Relaxed structures from a DFT study of Fe on Si's site at the Lomer edge dislocation in Si (Fd-3m)

They can include metastable forms and reference structures, such as a clean host or a free molecule. Learned potentials proposed many of the starting structures, and made any amorphous part.

The defect in the dipole's cell (FeSi559, charge -1, net moment 3 μB), relaxed in r2SCAN:
560
Lattice="19.118 -19.3038 -1.9265 19.1181 19.3038 1.9234 0 0 15.3992" pbc="T T T"
Si 19.194 -17.246 -0.002
Si 21.212 -15.863 -0.002
Si 17.383 -15.84 -0.002
Si 15.893 -11.675 -0.002
Si 19.628 -11.733 -0.002
Si 23.468 -11.726 -0.003
Si 12.12 -11.561 -0.003
Si 25.447 -10.36 -0.002
Si 14.044 -10.295 -0.002
Si 17.783 -10.31 -0.002
Si 21.551 -10.337 -0.003
Si 8.273 -6.475 -0.001
Si 12.114 -6.474 -0.001
Si 15.831 -6.303 -0.001
Si 19.547 -6.166 -0.002
Si 23.408 -6.142 -0.003
Si 27.357 -6.022 -0.003
Si 31.28 -6.037 -0.002
Si 10.194 -5.24 -0.001
Si 6.491 -5.025 0
Si 13.898 -5.023 -0.001
Si 17.583 -4.806 -0.002
Si 21.412 -4.768 -0.002
Si 25.3 -4.713 -0.003
Si 33.341 -4.739 -0.002
Si 29.33 -4.571 -0.002
Si 9.004 -1.244 -0.001
Si 11.386 -1.244 0
Si 5.41 -0.765 0
Si 14.98 -0.76 -0.001
Si 1.54 -0.708 0
Si 18.864 -0.679 -0.002
Si 26.681 -0.653 -0.002
Si 35.904 -0.665 -0.003
Si 31.961 -0.546 -0.002
Si 22.856 -0.417 -0.009
Si 18.848 -18.591 1.924
Si 17.576 -14.482 1.922
Si 21.392 -14.491 1.923
Si 19.528 -13.102 1.922
Si 23.393 -13.13 1.922
Si 15.823 -12.988 1.924
Si 10.189 -9.022 1.92
Si 14.049 -9.009 1.923
Si 17.789 -8.971 1.922
Si 21.555 -8.942 1.921
Si 25.45 -8.923 1.921
Si 29.312 -8.922 1.922
Si 8.26 -7.752 1.924
Si 12.12 -7.752 1.922
Si 15.893 -7.619 1.922
Si 23.472 -7.552 1.919
Si 19.634 -7.543 1.918
Si 27.379 -7.474 1.921
Si 10.195 -3.993 1.924
Si 6.584 -3.723 1.925
Si 13.809 -3.721 1.924
Si 17.403 -3.445 1.92
Si 21.266 -3.357 1.896
Si 25.194 -3.31 1.922
Si 33.47 -3.341 1.923
Si 29.343 -3.132 1.944
Si 8.506 -2.478 1.924
Si 11.885 -2.478 1.925
Si 4.987 -2.099 1.925
Si 15.406 -2.095 1.923
Si 19.211 -2.031 1.915
Si 35.573 -2.02 1.922
Si 23.122 -1.915 1.876
Si 27.134 -1.921 1.921
Si 31.576 -1.9 1.925
Si 7.935 1.897 1.924
Si 12.442 1.897 1.924
Si 3.935 2.024 1.925
Si 16.438 2.028 1.925
Si 23.973 2.013 1.907
Si 20.28 2.079 1.924
Si 34.513 2.101 1.921
Si 27.602 2.436 1.895
Si 30.991 2.48 1.922
Si 10.189 3.112 1.924
Si 6.04 3.346 1.924
Si 14.334 3.345 1.925
Si 18.27 3.45 1.93
Si 22.092 3.479 1.95
Si 25.63 3.614 1.897
Si 32.914 3.724 1.924
Si 29.279 3.971 1.916
Si 8.255 7.489 1.924
Si 12.127 7.486 1.924
Si 16.033 7.572 1.925
Si 19.873 7.564 1.923
Si 23.611 7.61 1.92
Si 27.368 7.724 1.916
Si 10.193 8.931 1.924
Si 14.056 8.936 1.925
Si 17.952 8.958 1.924
Si 21.724 8.977 1.923
Si 25.452 9 1.922
Si 29.299 8.997 1.92
Si 23.682 12.991 1.923
Si 16.113 13.138 1.924
Si 19.978 13.107 1.924
Si 18.115 14.497 1.924
Si 21.93 14.486 1.924
Si 19.196 -17.246 3.848
Si 21.213 -15.863 3.848
Si 17.387 -15.839 3.848
Si 15.894 -11.674 3.848
Si 19.628 -11.733 3.847
Si 23.467 -11.726 3.847
Si 12.12 -11.563 3.845
Si 25.447 -10.36 3.846
Si 14.044 -10.295 3.847
Si 17.783 -10.31 3.846
Si 21.55 -10.336 3.845
Si 8.274 -6.477 3.849
Si 12.112 -6.478 3.849
Si 15.831 -6.304 3.847
Si 19.55 -6.162 3.834
Si 23.402 -6.148 3.844
Si 27.355 -6.028 3.847
Si 10.193 -5.24 3.849
Si 6.491 -5.026 3.849
Si 13.896 -5.026 3.848
Si 17.583 -4.806 3.843
Si 21.416 -4.76 3.823
Si 25.294 -4.724 3.838
Si 33.341 -4.739 3.848
Si 9.002 -1.244 3.849
Si 11.384 -1.245 3.85
Si 5.409 -0.765 3.85
Si 14.976 -0.763 3.848
Si 1.539 -0.708 3.85
Si 18.851 -0.699 3.847
Si 35.902 -0.664 3.847
Si 26.668 -0.554 3.829
Si 31.96 -0.542 3.847
Si 7.544 0.545 3.849
Si 12.84 0.546 3.849
Si 3.603 0.669 3.85
Si 16.782 0.672 3.848
Si 20.658 0.723 3.841
Si 34.093 0.768 3.847
Si 28.115 1.24 3.843
Si 30.497 1.244 3.846
Si 10.19 4.575 3.849
Si 6.167 4.745 3.849
Si 14.212 4.743 3.85
Si 25.592 4.97 3.813
Si 33.013 5.026 3.847
Si 29.3 5.224 3.838
Si 8.228 6.04 3.849
Si 12.152 6.038 3.85
Si 23.683 6.294 3.844
Si 27.367 6.441 3.836
Si 31.221 6.464 3.843
Si 17.954 10.349 3.849
Si 21.724 10.315 3.847
Si 25.456 10.287 3.846
Si 14.058 10.37 3.85
Si 16.038 11.736 3.85
Si 19.881 11.739 3.849
Si 23.614 11.677 3.847
Si 22.119 15.843 3.849
Si 18.295 15.868 3.849
Si 20.311 17.251 3.848
Si 31.285 -6.046 3.856
Si 29.334 -4.588 3.856
Si 22.728 -0.658 3.852
Si 24.527 0.783 3.858
Si 18.1 4.817 3.853
Si 21.905 4.832 3.861
Si 16.102 6.173 3.852
Si 19.962 6.209 3.857
Si 12.135 11.82 3.85
Si 18.848 -18.591 5.773
Si 17.578 -14.481 5.773
Si 21.393 -14.491 5.773
Si 19.529 -13.1 5.772
Si 23.393 -13.129 5.772
Si 15.825 -12.986 5.774
Si 10.185 -9.029 5.775
Si 14.047 -9.011 5.773
Si 17.79 -8.968 5.767
Si 21.552 -8.944 5.77
Si 25.448 -8.925 5.771
Si 29.311 -8.923 5.773
Si 8.261 -7.752 5.774
Si 12.117 -7.757 5.774
Si 15.891 -7.62 5.771
Si 23.469 -7.556 5.768
Si 19.635 -7.54 5.762
Si 27.376 -7.476 5.771
Si 10.193 -3.994 5.774
Si 6.583 -3.724 5.774
Si 13.804 -3.724 5.774
Si 17.391 -3.454 5.772
Si 21.218 -3.427 5.772
Si 25.165 -3.337 5.77
Si 33.463 -3.34 5.773
Si 29.314 -3.113 5.771
Si 8.504 -2.478 5.774
Si 11.881 -2.48 5.774
Si 4.986 -2.1 5.775
Si 15.399 -2.098 5.773
Si 19.199 -2.046 5.771
Si 23.057 -2.014 5.772
Si 35.569 -2.019 5.772
Si 27.059 -1.888 5.765
Si 31.567 -1.893 5.772
Si 7.936 1.897 5.774
Si 12.446 1.896 5.774
Si 3.936 2.024 5.774
Si 16.449 2.024 5.774
Si 20.308 2.057 5.771
Si 24.104 2.095 5.784
Si 34.518 2.102 5.772
Si 27.618 2.473 5.769
Si 30.998 2.477 5.771
Si 10.191 3.113 5.774
Si 6.041 3.346 5.774
Si 14.341 3.344 5.774
Si 18.289 3.44 5.773
Si 22.117 3.463 5.775
Si 25.696 3.72 5.772
Si 32.92 3.724 5.772
Si 29.306 3.989 5.771
Si 8.254 7.489 5.774
Si 12.128 7.486 5.774
Si 16.033 7.574 5.776
Si 19.871 7.571 5.779
Si 23.616 7.613 5.768
Si 27.37 7.726 5.762
Si 10.192 8.931 5.774
Si 14.056 8.937 5.776
Si 17.95 8.963 5.778
Si 21.726 8.978 5.772
Si 25.455 9.003 5.772
Si 29.301 8.998 5.767
Si 23.682 12.99 5.773
Si 16.113 13.139 5.774
Si 19.978 13.106 5.774
Si 18.115 14.497 5.774
Si 21.93 14.485 5.774
Si 19.196 -17.246 7.698
Si 21.213 -15.862 7.698
Si 17.387 -15.838 7.698
Si 15.898 -11.669 7.698
Si 19.627 -11.732 7.698
Si 23.466 -11.725 7.697
Si 12.121 -11.562 7.703
Si 25.446 -10.36 7.697
Si 14.045 -10.294 7.7
Si 17.788 -10.302 7.698
Si 21.549 -10.335 7.697
Si 8.272 -6.477 7.7
Si 12.11 -6.479 7.699
Si 15.826 -6.308 7.698
Si 19.532 -6.187 7.697
Si 23.397 -6.158 7.697
Si 27.351 -6.03 7.697
Si 31.276 -6.035 7.697
Si 10.192 -5.241 7.699
Si 6.49 -5.026 7.7
Si 13.893 -5.027 7.698
Si 17.577 -4.811 7.697
Si 21.394 -4.8 7.697
Si 25.289 -4.731 7.696
Si 33.337 -4.737 7.698
Si 29.315 -4.569 7.697
Si 9.002 -1.245 7.699
Si 11.384 -1.245 7.699
Si 5.409 -0.765 7.7
Si 14.976 -0.764 7.698
Si 1.539 -0.708 7.7
Si 18.85 -0.705 7.698
Si 22.726 -0.662 7.696
Si 35.902 -0.664 7.697
Si 26.667 -0.547 7.698
Si 31.959 -0.542 7.697
Si 7.544 0.545 7.699
Si 12.84 0.545 7.699
Si 3.602 0.669 7.699
Si 16.783 0.67 7.698
Si 20.659 0.715 7.697
Si 24.534 0.768 7.699
Si 34.094 0.769 7.697
Si 28.118 1.246 7.698
Si 30.501 1.247 7.698
Si 10.191 4.575 7.699
Si 6.167 4.745 7.699
Si 14.215 4.742 7.699
Si 18.11 4.809 7.698
Si 21.925 4.817 7.699
Si 25.607 5.02 7.699
Si 33.016 5.026 7.698
Si 29.309 5.234 7.698
Si 8.229 6.04 7.699
Si 12.153 6.037 7.699
Si 16.108 6.168 7.698
Si 19.973 6.198 7.699
Si 23.68 6.307 7.698
Si 27.388 6.468 7.699
Si 31.228 6.471 7.697
Si 21.728 10.313 7.699
Si 25.458 10.286 7.698
Si 14.059 10.368 7.702
Si 17.952 10.354 7.7
Si 16.036 11.738 7.7
Si 19.883 11.738 7.699
Si 23.615 11.676 7.698
Si 12.137 11.816 7.704
Si 22.117 15.843 7.699
Si 18.292 15.869 7.699
Si 20.309 17.251 7.698
Si 18.848 -18.591 9.623
Si 17.576 -14.481 9.624
Si 21.392 -14.491 9.623
Si 19.528 -13.101 9.623
Si 23.393 -13.129 9.622
Si 15.824 -12.985 9.622
Si 10.189 -9.022 9.629
Si 14.049 -9.008 9.625
Si 17.79 -8.969 9.628
Si 21.553 -8.944 9.624
Si 25.448 -8.925 9.623
Si 29.312 -8.923 9.621
Si 8.26 -7.752 9.626
Si 12.12 -7.752 9.626
Si 15.893 -7.618 9.626
Si 23.469 -7.556 9.625
Si 19.635 -7.541 9.632
Si 27.376 -7.477 9.623
Si 10.193 -3.994 9.624
Si 6.583 -3.723 9.624
Si 13.804 -3.723 9.623
Si 17.39 -3.454 9.623
Si 21.218 -3.428 9.622
Si 25.165 -3.337 9.623
Si 33.463 -3.34 9.623
Si 29.314 -3.113 9.624
Si 8.504 -2.478 9.624
Si 11.882 -2.479 9.624
Si 4.986 -2.099 9.625
Si 15.4 -2.098 9.623
Si 19.198 -2.046 9.625
Si 23.057 -2.015 9.62
Si 35.569 -2.019 9.622
Si 27.059 -1.889 9.63
Si 31.567 -1.893 9.623
Si 7.936 1.897 9.624
Si 12.446 1.896 9.623
Si 3.936 2.024 9.624
Si 16.448 2.024 9.623
Si 20.307 2.057 9.623
Si 24.104 2.094 9.614
Si 34.518 2.103 9.622
Si 27.618 2.473 9.626
Si 30.998 2.477 9.626
Si 10.191 3.113 9.624
Si 6.041 3.346 9.624
Si 14.341 3.344 9.623
Si 18.289 3.44 9.623
Si 22.117 3.463 9.623
Si 25.696 3.719 9.626
Si 32.919 3.724 9.623
Si 29.306 3.989 9.625
Si 8.254 7.489 9.623
Si 12.128 7.485 9.623
Si 16.035 7.571 9.622
Si 19.871 7.571 9.619
Si 23.616 7.612 9.629
Si 27.369 7.724 9.637
Si 10.192 8.93 9.623
Si 14.059 8.932 9.623
Si 17.951 8.962 9.621
Si 21.727 8.978 9.626
Si 25.456 9.003 9.625
Si 29.301 8.997 9.63
Si 23.681 12.99 9.623
Si 16.11 13.139 9.625
Si 19.977 13.107 9.624
Si 18.114 14.497 9.623
Si 21.929 14.485 9.623
Si 19.194 -17.246 11.548
Si 21.212 -15.863 11.547
Si 17.383 -15.84 11.548
Si 15.894 -11.674 11.55
Si 19.628 -11.733 11.549
Si 23.467 -11.726 11.548
Si 25.447 -10.36 11.548
Si 14.044 -10.294 11.549
Si 21.55 -10.336 11.549
Si 12.115 -6.474 11.55
Si 27.355 -6.029 11.546
Si 31.285 -6.046 11.539
Si 10.194 -5.24 11.549
Si 6.491 -5.025 11.549
Si 13.898 -5.023 11.55
Si 33.341 -4.74 11.546
Si 29.334 -4.589 11.539
Si 9.002 -1.244 11.549
Si 11.384 -1.245 11.549
Si 5.409 -0.765 11.549
Si 14.976 -0.763 11.548
Si 1.539 -0.708 11.549
Si 18.851 -0.7 11.549
Si 22.727 -0.66 11.539
Si 35.902 -0.664 11.547
Si 31.96 -0.543 11.548
Si 7.544 0.545 11.549
Si 12.84 0.546 11.549
Si 3.602 0.669 11.549
Si 16.782 0.673 11.549
Si 24.526 0.78 11.538
Si 34.094 0.768 11.546
Si 10.189 4.575 11.549
Si 6.166 4.745 11.549
Si 14.212 4.743 11.548
Si 18.1 4.816 11.544
Si 21.906 4.832 11.537
Si 33.015 5.028 11.547
Si 8.228 6.04 11.549
Si 12.151 6.038 11.548
Si 16.103 6.171 11.546
Si 19.962 6.208 11.541
Si 17.954 10.348 11.548
Si 21.724 10.315 11.55
Si 14.06 10.366 11.545
Si 16.038 11.735 11.548
Si 19.881 11.739 11.549
Si 23.614 11.677 11.549
Si 12.138 11.815 11.544
Si 22.117 15.843 11.548
Si 18.292 15.869 11.548
Si 20.309 17.251 11.548
Si 12.121 -11.561 11.551
Si 17.783 -10.31 11.55
Si 8.273 -6.475 11.55
Si 15.831 -6.303 11.55
Si 19.549 -6.164 11.56
Si 23.402 -6.149 11.55
Si 17.583 -4.805 11.552
Si 21.415 -4.762 11.569
Si 25.294 -4.725 11.555
Si 26.668 -0.555 11.566
Si 20.657 0.723 11.553
Si 28.115 1.24 11.552
Si 30.497 1.244 11.55
Si 25.591 4.966 11.587
Si 29.301 5.225 11.557
Si 23.684 6.293 11.554
Si 27.366 6.438 11.563
Si 31.221 6.465 11.551
Si 25.456 10.287 11.551
Si 22.09 3.479 13.449
Si 18.848 -18.591 13.473
Si 17.575 -14.482 13.473
Si 21.392 -14.492 13.472
Si 19.528 -13.102 13.473
Si 23.393 -13.13 13.472
Si 15.821 -12.99 13.473
Si 10.189 -9.021 13.474
Si 14.049 -9.008 13.474
Si 17.789 -8.97 13.474
Si 21.555 -8.942 13.473
Si 25.45 -8.923 13.473
Si 29.312 -8.922 13.472
Si 8.26 -7.752 13.474
Si 12.121 -7.752 13.474
Si 15.893 -7.618 13.474
Si 23.472 -7.552 13.475
Si 19.634 -7.543 13.476
Si 27.379 -7.474 13.473
Si 10.195 -3.992 13.474
Si 6.584 -3.722 13.474
Si 13.809 -3.719 13.474
Si 17.403 -3.445 13.475
Si 21.263 -3.361 13.496
Si 25.193 -3.311 13.471
Si 33.47 -3.342 13.471
Si 29.343 -3.133 13.45
Si 8.506 -2.478 13.474
Si 11.884 -2.478 13.474
Si 4.987 -2.099 13.474
Si 15.406 -2.094 13.474
Si 19.21 -2.031 13.48
Si 35.573 -2.02 13.471
Si 23.118 -1.92 13.513
Si 27.134 -1.922 13.475
Si 31.576 -1.9 13.47
Si 7.935 1.897 13.474
Si 12.442 1.896 13.474
Si 3.934 2.024 13.474
Si 16.437 2.027 13.472
Si 23.969 2.007 13.49
Si 20.279 2.079 13.47
Si 34.513 2.102 13.472
Si 27.603 2.435 13.501
Si 30.991 2.481 13.474
Si 10.188 3.112 13.473
Si 6.04 3.346 13.473
Si 14.334 3.345 13.474
Si 18.27 3.449 13.467
Si 25.628 3.609 13.506
Si 32.914 3.725 13.47
Si 29.278 3.971 13.48
Si 8.254 7.489 13.474
Si 12.127 7.486 13.473
Si 16.033 7.572 13.473
Si 19.873 7.563 13.474
Si 23.611 7.61 13.476
Si 27.368 7.724 13.48
Si 10.192 8.931 13.473
Si 14.056 8.936 13.473
Si 17.952 8.958 13.474
Si 21.724 8.977 13.474
Si 25.452 9 13.474
Si 29.3 8.997 13.475
Si 23.682 12.991 13.473
Si 16.113 13.137 13.473
Si 19.977 13.107 13.473
Si 18.115 14.497 13.473
Si 21.929 14.486 13.473
Si 7.544 0.545 15.399
Si 12.841 0.547 15.398
Si 3.603 0.669 15.399
Si 16.786 0.678 15.398
Si 20.668 0.756 15.396
Fe 24.754 0.829 15.399
Si 34.093 0.764 15.396
Si 28.122 1.155 15.398
Si 30.506 1.245 15.398
Si 10.189 4.575 15.399
Si 6.166 4.745 15.398
Si 14.211 4.743 15.399
Si 18.1 4.813 15.398
Si 21.915 4.808 15.399
Si 25.583 4.966 15.399
Si 33.012 5.024 15.397
Si 29.3 5.226 15.398
Si 8.228 6.04 15.399
Si 12.151 6.038 15.399
Si 16.103 6.172 15.399
Si 19.97 6.194 15.398
Si 23.676 6.29 15.398
Si 27.362 6.434 15.398
Si 31.221 6.465 15.397
Si 17.954 10.348 15.399
Si 21.724 10.315 15.398
Si 25.455 10.287 15.398
Si 14.058 10.369 15.398
Si 16.038 11.736 15.398
Si 19.88 11.738 15.398
Si 23.613 11.677 15.398
Si 12.135 11.82 15.398
Si 22.119 15.843 15.398
Si 18.295 15.868 15.398
Si 20.311 17.251 15.398
